Relaxed structures from a DFT study of the aqueous cleavage of the Si-Si bond of Si(OH)3-SiH3 (a cluster model of silicon) by OH⁻; 6 further explicit waters

They can include metastable forms and fragments. Learned potentials proposed many of the starting structures.

The reactants' complex (19 H, 10 O and 2 Si atoms, charge -1, singlet), relaxed in B3LYP-D4 in a continuum of water:
31
pbc="F F F"
O 1.711 1.727 0.503
Si 1.231 0.428 -0.406
O -0.304 0.482 -0.864
O 1.531 -0.899 0.572
Si 2.693 0.375 -2.246
O 0.503 -3.257 -0.349
O -1.953 1.811 0.792
O -1.699 -1.722 -0.728
O -2.576 -0.748 1.744
O -0.04 -0.697 2.91
O -0.959 1.105 -3.36
O 0.125 2.009 2.742
H 1.2 1.913 1.328
H -0.359 -2.83 -0.581
H 1.231 -1.778 0.224
H 2.556 1.584 -3.107
H 4.125 0.288 -1.839
H 2.414 -0.809 -3.108
H 0.885 -3.537 -1.194
H -1.344 1.36 0.14
H -1.352 2.082 1.514
H -2.288 -1.783 -1.495
H -1.178 -0.859 -0.838
H -2.385 -1.223 0.904
H -2.49 0.198 1.477
H 0.549 -0.841 2.136
H -0.952 -0.796 2.543
H -0.639 2.004 -3.519
H -0.693 0.903 -2.416
H 0.386 2.468 3.554
H 0.072 1.043 2.968

The products' complex (19 H, 10 O and 2 Si atoms, charge -1, singlet), relaxed in B3LYP-D4 in a continuum of water:
31
pbc="F F F"
O -1.077 -0.153 0.592
Si 0.13 -1.012 1.353
O -0.318 -2.6 1.233
O 1.575 -0.685 0.78
Si -1.68 2.679 2.694
O 0.077 -0.672 2.977
O 1.934 -1.487 -1.661
O 0.238 0.178 -2.964
O -1.939 -1.223 -1.867
O -0.16 -3.337 -1.439
O 2.234 1.823 0.437
O -0.197 1.97 -0.872
H -1.771 -0.894 -0.955
H -2.474 2.759 1.445
H 2.01 0.853 0.626
H -0.237 2.596 2.371
H -1.93 3.898 3.505
H -2.094 1.488 3.475
H -0.799 -0.615 3.385
H 1.861 -1.17 -0.695
H 2.877 -1.596 -1.852
H 0.503 0.39 -3.871
H 0.948 -0.41 -2.595
H -0.869 -2.7 -1.69
H -1.292 -0.715 -2.403
H 0.666 -2.834 -1.617
H -0.286 -2.968 0.317
H 0.687 2.057 -0.441
H 2.194 2.264 1.299
H -0.789 0.672 0.119
H -0.022 1.446 -1.686

An intermediate (19 H, 10 O and 2 Si atoms, charge -1, singlet), relaxed in B3LYP-D4 in a continuum of water:
31
pbc="F F F"
O -1.219 0.061 1.257
Si -1.08 -0.426 -0.368
O 0.282 -0.054 -1.311
O -1.848 1.107 -0.803
Si -2.726 -1.815 -1.341
O 1.69 -2.706 -1.577
O 2.279 1.471 1.895
O -0.475 3.447 -0.353
O 1.979 -1.301 1.728
O -0.18 -1.956 0.184
O 1.952 2.095 -0.807
O -0.322 2.462 2.266
H -0.838 -0.581 1.872
H 0.904 -0.792 -1.441
H -2.011 1.18 -1.753
H -2.141 -2.655 -2.429
H -3.279 -2.782 -0.343
H -3.901 -1.116 -1.94
H 0.956 -2.633 -0.915
H 2.16 0.493 1.85
H 1.388 1.826 2.121
H 0.438 3.144 -0.561
H -1.015 2.633 -0.523
H 2.752 -1.703 1.305
H 1.21 -1.565 1.156
H -0.709 -2.588 0.692
H 1.283 -3.107 -2.36
H 2.175 1.917 0.137
H 1.373 1.333 -1.046
H -0.715 1.608 1.967
H -0.362 3.002 1.443

An intermediate (19 H, 10 O and 2 Si atoms, charge -1, singlet), relaxed in B3LYP-D4 in a continuum of water:
31
pbc="F F F"
O 1.368 2.8 -1.021
Si 0.404 1.494 -0.875
O -0.123 1.318 0.678
O -0.896 1.745 -1.823
Si -3.465 -0.411 -1.921
O 1.255 0.165 -1.339
O 2.262 -1.392 0.829
O 3.153 2.914 1.017
O -1.948 -0.625 1.422
O 1.954 0.81 2.347
O -0.238 -2.634 0.787
O -0.343 -1.898 -1.893
H 2.064 2.909 -0.321
H 0.706 -0.63 -1.603
H -1.567 1.007 -1.913
H -3.987 -0.782 -0.53
H -4.52 0.64 -2.236
H -4.103 -1.572 -2.671
H 2.093 -0.85 0.029
H 2.139 -0.079 1.938
H 1.434 -1.917 0.915
H 4.055 2.678 0.75
H 2.846 2.164 1.578
H -1.354 0.112 1.147
H -2.641 -0.647 0.737
H 0.567 1.168 1.375
H 1.868 0.669 3.302
H -0.503 -3.485 1.167
H -0.907 -1.969 1.1
H -1.201 -1.415 -1.985
H -0.372 -2.287 -0.988
